Relaxed structures: amorphous Fe66Co22B12

A learned potential made each cell by melting and quenching, and DFT then relaxed it at 0 K.

A cell of the glass, with its volume free (12 B, 22 Co and 66 Fe atoms), relaxed in r2SCAN:
100
Lattice="10.3187 0 0 0 10.3187 0 0 0 10.3187" pbc="T T T"
Fe 7.716 9.915 0.157
Fe 3.533 8.243 0.262
Fe 9.826 3.074 0.382
Fe 5.774 6.49 0.425
Fe 3.642 2.03 0.502
Fe 1.141 5.032 0.509
B 9.949 9.808 0.49
B 1.773 3.006 0.637
B 4.669 4.588 0.647
Co 7.428 2.041 0.689
Fe 0.992 1.093 0.912
Fe 7.428 4.533 0.893
Fe 3.354 6.087 1.127
B 6.728 8.358 1.073
Fe 5.42 0.067 1.304
Co 1.394 7.566 1.384
Co 5.512 2.897 1.586
Fe 9.013 8.37 1.661
Fe 9.515 5.713 1.812
Fe 3.043 10.09 1.794
Fe 9.056 0.839 1.889
Fe 3.196 3.905 2.118
Fe 4.921 8.02 2.201
Fe 7.27 6.759 2.257
B 2.253 1.827 2.358
Co 0.788 9.596 2.416
Fe 0.758 3.427 2.457
Fe 5.411 5.183 2.607
Fe 8.752 3.123 2.724
Fe 6.99 9.247 2.935
B 6.772 3.605 3.004
Fe 6.765 1.399 3.09
Fe 4.199 1.574 3.062
B 3.812 6.346 3.05
Fe 1.631 5.718 3.172
Fe 2.728 8.078 3.397
Co 0.473 1.333 3.612
Co 0.17 7.653 3.575
B 9.988 4.72 3.666
Co 9.131 9.759 3.819
Fe 7.886 5.107 3.924
B 8.765 1.501 4.137
Fe 4.968 9.85 4.133
Fe 2.542 0.277 4.244
Co 2.315 2.905 4.232
Fe 8.196 7.638 4.233
Fe 4.971 3.371 4.265
Fe 5.644 7.048 4.257
Co 7.363 2.833 4.913
Co 3.673 5.679 4.879
B 5.665 1.466 4.978
Co 9.841 3.163 4.982
Fe 7.349 0.317 5.313
Fe 9.754 6.04 5.259
Fe 0.86 9.386 5.279
B 9.717 0.585 5.387
Fe 1.556 7.057 5.458
B 3.385 3.89 5.648
Fe 1.263 4.566 5.58
Fe 6.169 4.831 5.608
Fe 3.513 8.485 5.693
Fe 3.818 1.78 5.818
Co 6.271 8.681 5.852
Co 1.101 1.675 6.036
Co 7.502 6.557 6.149
Fe 8.946 8.812 6.325
Fe 8.731 1.775 6.741
Fe 8.529 4.357 6.725
Fe 5.12 6.764 6.752
Fe 6.267 2.443 6.992
Fe 5.15 0.011 7.111
Fe 2.526 0.061 7.174
Co 2.334 3.257 7.248
Fe 2.859 5.936 7.158
Fe 4.618 4.219 7.269
Co 0.055 0.179 7.477
Fe 1.065 8.066 7.573
Co 7.507 0.036 7.836
Fe 9.122 6.752 7.775
Co 10.287 3.113 7.892
Co 0.718 5.36 7.904
Fe 6.933 7.997 8.053
Fe 3.658 8.349 8.11
Fe 4.058 2.059 8.264
Fe 6.856 5.38 8.35
Fe 7.931 2.918 8.852
Fe 9.267 8.947 8.907
Fe 1.634 1.77 9.047
Fe 4.445 6.051 9.004
Co 2.191 6.747 9.33
Fe 5.989 1.1 9.351
Fe 9.168 4.953 9.411
Fe 3.634 0.081 9.508
Co 9.45 1.039 9.492
Fe 5.61 3.593 9.467
Fe 2.936 4.129 9.486
Fe 1.38 9.433 9.621
Co 5.633 8.852 9.719
Fe 0.009 7.071 9.929
Fe 7.956 7.041 10.123

A cell of the glass, with its volume free (12 B, 22 Co and 66 Fe atoms), relaxed in r2SCAN:
100
Lattice="10.3259 0 0 0 10.3259 0 0 0 10.3259" pbc="T T T"
Co 6.624 5.805 0.15
Fe 8.45 4.109 0.296
Fe 4.447 4.977 0.35
Fe 9.045 9.562 0.255
Fe 1.827 2.144 0.479
Fe 0.797 6.9 0.466
Fe 5.022 8.976 0.697
Fe 3.025 7.464 0.886
B 5.977 1.852 1.068
Fe 8.211 1.851 1.057
Co 2.779 0.012 1.22
Fe 4.086 2.732 1.476
Fe 6.817 10.311 1.486
Co 0.275 0.74 1.629
Fe 6.312 3.933 1.587
Fe 2.293 4.673 1.614
Fe 7.283 7.98 1.713
Fe 10.05 5.237 1.919
Fe 5.253 6.618 2.011
Fe 10.316 2.936 2.108
Fe 9.579 7.622 2.135
B 8.252 3.556 2.345
B 4.445 4.587 2.357
Fe 4.67 0.572 2.55
Fe 1.204 9.11 2.457
Fe 7.802 5.785 2.554
B 5.597 8.845 2.709
Fe 8.976 9.84 2.738
Fe 3.632 8.398 2.913
Fe 2.19 2.023 3.09
Fe 1.466 6.879 3.101
Fe 6.459 2.168 3.158
Fe 8.69 1.767 3.723
Fe 3.492 5.812 3.701
Fe 1.105 4.51 3.798
Fe 5.973 5.007 3.841
Fe 6.824 10.025 3.817
Fe 4.217 3.225 4.045
B 10.126 8.496 3.993
Fe 0.505 0.577 4.112
Co 2.972 10.288 4.097
Co 8.791 4.104 4.18
Co 9.807 6.243 4.158
Fe 8.123 7.909 4.221
Fe 5.814 7.476 4.416
B 4.862 9.455 4.353
Co 5.009 1.195 5.117
Co 0.353 2.644 5.057
B 7.197 1.227 5.183
Fe 3.559 7.739 5.207
Fe 1.423 8.941 5.168
Fe 6.664 3.297 5.296
Fe 8.863 10.021 5.347
Co 2.45 3.779 5.477
Fe 7.619 5.869 5.705
Fe 1.783 6.24 5.687
Fe 2.484 1.385 5.863
Fe 4.601 5.432 5.893
Co 10.012 7.531 6.053
Fe 6.278 9.748 6.082
Fe 10.152 4.784 6.163
Co 8.697 2.352 6.303
Fe 3.694 9.66 6.56
Fe 0.226 0.861 6.803
Fe 4.61 3.191 6.768
Fe 7.849 8.168 6.86
Fe 5.47 7.488 6.995
B 9.84 9.269 7.02
Fe 6.554 1.611 7.239
B 9.012 6.394 7.374
B 2.739 2.588 7.479
Fe 6.889 4.186 7.509
Fe 2.513 4.697 7.532
Fe 3.222 7.062 7.613
Fe 1.506 8.771 7.557
Fe 0.701 3.007 7.826
Co 4.301 1.177 7.867
Fe 8.304 0.012 7.973
Fe 0.704 6.236 8.141
Co 9.102 4.621 8.335
Co 4.869 5.175 8.311
Co 5.648 9.48 8.341
Fe 7.185 6.457 8.374
Fe 2.029 0.904 8.635
Co 9.572 8.054 8.622
B 0.05 10.004 8.572
Co 8.403 2.506 8.741
B 1.978 7.641 9.235
Fe 3.425 9.238 9.158
Fe 3.362 3.226 9.323
Fe 5.937 3.082 9.524
Co 4.891 7.209 9.51
Fe 6.78 0.751 9.61
Co 2.618 5.725 9.591
Co 10.132 1.371 9.669
Co 7.199 8.469 9.663
Fe 0.601 4.33 10.019
Co 1.136 9.288 10.137
Fe 4.402 0.973 10.203
Fe 8.86 6.496 10.294

A cell of the glass, with its volume free (12 B, 22 Co and 66 Fe atoms), relaxed in r2SCAN:
100
Lattice="10.32 0 0 0 10.32 0 0 0 10.32" pbc="T T T"
Fe 6.384 6.599 0.189
Co 0.558 7.184 0.225
B 7.439 10.101 0.24
Fe 8.575 8.267 0.254
Fe 3.053 5.974 0.397
Fe 8.865 5.882 0.645
Fe 5.281 0.961 0.707
Fe 4.572 3.53 0.677
Co 1.99 3.715 0.801
Co 4.375 8.101 0.871
Co 2.771 10.175 0.935
Fe 0.982 1.438 1.108
Fe 7.072 4.084 1.099
Fe 7.542 1.655 1.202
Co 9.696 3.346 1.256
Co 0.451 9.451 1.698
Fe 6.29 9.322 1.86
Fe 0.748 5.432 2.041
Co 5.589 5.559 2.133
Fe 8.581 9.894 2.137
Fe 3.376 1.943 2.242
Fe 2.181 7.857 2.193
Co 9.746 7.512 2.384
Fe 7.361 7.313 2.474
Fe 3.299 4.763 2.585
Fe 4.144 9.819 2.747
Fe 8.477 5.23 2.831
Co 5.375 3.03 2.862
Fe 1.383 3.028 3.019
Co 9.775 1.357 3.096
Co 7.867 2.835 3.182
Fe 4.71 7.394 3.171
Fe 1.851 0.328 3.307
B 9.719 3.635 3.266
B 6.656 4.504 3.54
Fe 6.656 0.831 3.643
B 3.678 3.197 4.083
Fe 0.248 9.039 4.15
B 0.028 4.987 4.186
Fe 1.274 6.707 4.198
Fe 8.051 8.997 4.313
Fe 4.734 5.023 4.535
B 3.295 6.43 4.458
Fe 9.202 6.765 4.52
Co 2.959 8.516 4.514
Fe 4.24 1.111 4.602
Fe 5.667 9.201 4.646
Fe 6.765 6.428 4.715
Fe 2.139 4.569 4.754
B 0.409 0.988 4.867
Fe 8.353 4.288 5.03
Fe 6.159 3.077 5.121
Co 2.241 2.131 5.16
Fe 0.082 3.118 5.155
Fe 8.49 1.698 5.478
Fe 1.893 10.1 5.844
Fe 4.714 7.399 5.914
B 4.05 9.628 5.882
B 6.789 8.127 6.111
Fe 0.178 5.58 6.279
Co 0.915 7.806 6.323
Fe 9.79 9.983 6.262
Co 7.458 10.108 6.332
Co 5.734 1.193 6.371
Fe 3.926 3.334 6.352
Fe 8.803 7.874 6.497
Fe 3.062 5.836 6.57
Fe 5.616 5.153 6.839
Fe 8.027 5.653 6.801
Fe 0.742 1.631 6.923
Co 1.566 3.932 7.112
Co 3.533 0.868 7.152
Fe 9.433 3.6 7.39
Fe 2.938 8.592 7.423
Fe 5.48 9.239 7.402
Fe 6.983 3.098 7.486
Co 8.965 1.217 7.89
B 2.575 2.412 8.006
Fe 6.715 7.151 8.068
Fe 1.67 6.514 8.391
Fe 0.288 8.844 8.424
Fe 8.116 9.219 8.442
Fe 4.821 2.414 8.538
Fe 9.383 6.714 8.586
Fe 4.28 7.01 8.624
Co 1.735 0.365 8.7
Fe 6.73 0.914 8.884
Co 2.99 4.308 8.94
Fe 7.709 4.87 9.06
Fe 0.743 2.541 9.221
Fe 5.328 4.797 9.179
Fe 4.131 9.999 9.222
Fe 8.59 2.776 9.622
B 6.467 2.952 9.742
Fe 0.409 4.831 9.66
Co 6.105 8.836 9.767
Fe 2.407 8.342 9.856
Fe 3.059 1.905 10.01
Fe 9.399 0.438 10.091
B 0.92 9.759 10.222

A cell of the glass, with its volume free (12 B, 22 Co and 66 Fe atoms), relaxed in r2SCAN:
100
Lattice="10.3052 0 0 0 10.3052 0 0 0 10.3052" pbc="T T T"
Fe 8.856 3.603 0.128
B 3.434 9.235 0.132
B 0.94 0.406 0.191
Fe 2.917 1.111 0.177
Fe 9.275 1.119 0.528
Fe 2.764 4.313 0.547
Co 1.007 2.534 0.625
Fe 6.636 7.74 0.608
Fe 4.788 5.895 0.693
Fe 0.501 5.153 0.808
Fe 8.585 6.184 0.861
Fe 4.798 2.561 0.967
Fe 6.654 4.22 0.999
Fe 9.026 8.871 1.33
Co 1.751 9.045 1.338
Fe 4.517 8.239 1.713
Fe 6.66 10.123 1.893
B 0.335 7.288 1.994
Co 3.824 0.152 2.058
Co 7.669 2.281 2.055
B 9.738 2.554 2.076
Fe 2.475 6.258 2.224
Fe 1.139 0.861 2.369
Fe 2.858 2.606 2.539
Fe 8.775 4.507 2.63
Co 0.801 3.892 2.741
Fe 4.399 4.491 2.703
Fe 6.587 5.901 2.695
B 6.5 8.026 2.822
Fe 9.083 0.609 2.861
Fe 8.736 7.08 3.098
Co 5.046 1.685 3.209
Co 0.211 8.904 3.294
Co 6.428 3.553 3.448
Fe 2.657 8.557 3.455
Fe 4.651 6.871 3.575
Co 0.809 6.652 3.923
Fe 7.952 9.172 3.88
Fe 5.216 9.357 3.96
Fe 2.995 0.541 4.243
Fe 6.979 0.994 4.17
Fe 8.922 2.651 4.306
Fe 2.488 4.762 4.342
Fe 1.395 2.448 4.518
Fe 0.165 0.387 4.82
Co 7.834 4.899 4.839
Fe 3.893 2.87 4.906
B 9.339 6.347 4.889
Fe 7.022 7.075 4.916
Fe 5.174 5.031 5.002
Fe 10.272 4.479 5.106
Fe 3.043 6.895 5.261
Co 9.452 8.303 5.509
Co 1.507 8.781 5.526
Co 5.065 0.913 5.744
Fe 6.596 2.909 5.732
Co 3.83 9.218 6.035
Fe 6.605 9.301 5.962
Fe 8.291 0.929 6.165
Fe 1.012 6.255 6.312
Fe 5.14 7.286 6.318
Fe 2.403 1.167 6.445
Fe 0.014 2.282 6.525
Fe 2.011 3.677 6.691
Co 8.581 3.78 6.892
Fe 8.741 6.293 6.867
Fe 6.386 5.162 6.989
Co 3.732 5.204 7.084
Fe 0.103 10.145 7.135
Fe 4.668 2.825 7.223
B 0.145 4.574 7.206
B 2.147 9.515 7.327
B 6.962 7.256 7.396
Co 8.306 9.174 7.511
Fe 3.036 7.535 7.817
Fe 6.345 0.85 7.884
Fe 0.403 7.874 7.879
Fe 3.833 0.264 8.214
Fe 5.804 8.849 8.233
Fe 7.012 3.132 8.38
Co 8.813 1.448 8.476
Co 1.268 1.265 8.573
Fe 1.639 5.45 8.64
Fe 5.214 6.606 8.699
Fe 0.298 3.337 8.846
Co 2.979 2.944 8.905
Fe 9.643 5.55 8.915
B 4.923 1.893 9.21
B 3.555 5.508 9.182
Fe 7.248 5.457 9.195
Fe 8.345 7.631 9.184
Fe 5.059 4.119 9.27
Co 1.841 9.3 9.258
Co 9.848 9.622 9.432
Fe 7.55 9.86 9.775
B 4.733 8.157 9.915
Fe 2.816 7.149 10.235
Fe 5.211 10.274 10.244
Fe 6.856 1.801 10.275
Fe 0.389 7.419 10.272
